Relaxed structures from a DFT study of the reaction CpH* → (Cp)* + H* on Al/Ni-terminated NiAl(110) precovered with 6.4 Al(CH3) per nm²

They can include metastable forms and reference structures, such as a clean host or a free molecule. Learned potentials proposed many of the starting structures, and made any amorphous part.

A slab (Al38C6H18Ni32), relaxed in rev-vdW-DF2 with the first 32 atoms held:
94
Lattice="9.9787 0 0 -3.3262 9.408 0 0 0 27.5" pbc="T T F"
Ni 0 0 6
Al 2.495 0 6
Ni 4.989 0 6
Al 7.484 0 6
Al -0.832 2.352 6
Ni 1.663 2.352 6
Al 4.158 2.352 6
Ni 6.652 2.352 6
Ni -1.663 4.704 6
Al 0.832 4.704 6
Ni 3.326 4.704 6
Al 5.821 4.704 6
Al -2.495 7.056 6
Ni 0 7.056 6
Al 2.495 7.056 6
Ni 4.989 7.056 6
Al 0.832 1.176 8.037
Ni 3.326 1.176 8.037
Al 5.821 1.176 8.037
Ni 8.316 1.176 8.037
Ni 0 3.528 8.037
Al 2.495 3.528 8.037
Ni 4.989 3.528 8.037
Al 7.484 3.528 8.037
Al -0.832 5.88 8.037
Ni 1.663 5.88 8.037
Al 4.158 5.88 8.037
Ni 6.653 5.88 8.037
Ni -1.663 8.232 8.037
Al 0.832 8.232 8.037
Ni 3.326 8.232 8.037
Al 5.821 8.232 8.037
Al 7.484 0 10.043
Al -0.832 2.352 10.035
Al 0.832 4.704 10.044
Al 2.495 7.056 10.035
Al 2.489 0.004 10.095
Ni 1.677 2.357 10.071
Al 4.157 2.352 10.099
Ni 6.649 2.369 10.057
Ni 3.327 4.69 10.071
Al 5.816 4.708 10.095
Ni 8.298 4.702 10.056
Al -2.495 7.056 10.098
Ni -0.003 7.073 10.056
Ni 5.003 7.061 10.07
Ni 1.646 9.406 10.057
Ni 6.653 9.394 10.07
Ni 8.323 1.202 12.025
Ni -0.022 3.511 12.026
Ni 1.672 5.907 12.026
Ni 3.305 8.216 12.025
Al 5.887 1.129 12.068
Al 0.824 1.181 12.051
Al 7.452 3.551 12.117
Al -0.764 5.832 12.066
Al 4.151 5.886 12.051
Al 0.799 8.255 12.117
Ni 3.341 1.209 12.208
Ni 4.963 3.503 12.208
Al 2.441 3.566 12.182
Ni 6.668 5.914 12.208
Ni -1.69 8.206 12.208
Al 5.768 8.27 12.182
Al -0.814 2.337 13.94
Al 2.516 7.045 13.94
Al 2.301 0.136 14.055
Al 4.38 2.195 14.08
Al 5.629 4.841 14.055
Al -2.266 6.894 14.08
C 4.926 1.808 15.945
C 9.005 2.442 15.898
C -1.707 6.499 15.939
C 2.366 7.163 15.898
C 1.96 0.37 15.999
C 5.295 5.083 15.999
H 4.922 0.721 16.117
H 5.951 2.17 16.116
H -1.709 5.411 16.104
H -0.681 6.861 16.104
H 8.133 3.057 16.174
H 1.496 7.78 16.174
H 1.99 1.435 16.272
H 8.866 1.447 16.347
H 4.299 4.702 16.271
H 5.331 6.15 16.268
H 3.259 7.628 16.345
H -2.361 9.39 16.266
H -0.084 2.903 16.355
H 2.231 6.171 16.357
H 6.033 4.558 16.622
H -0.627 9.254 16.622
H 4.276 2.27 16.701
H -2.352 6.957 16.703
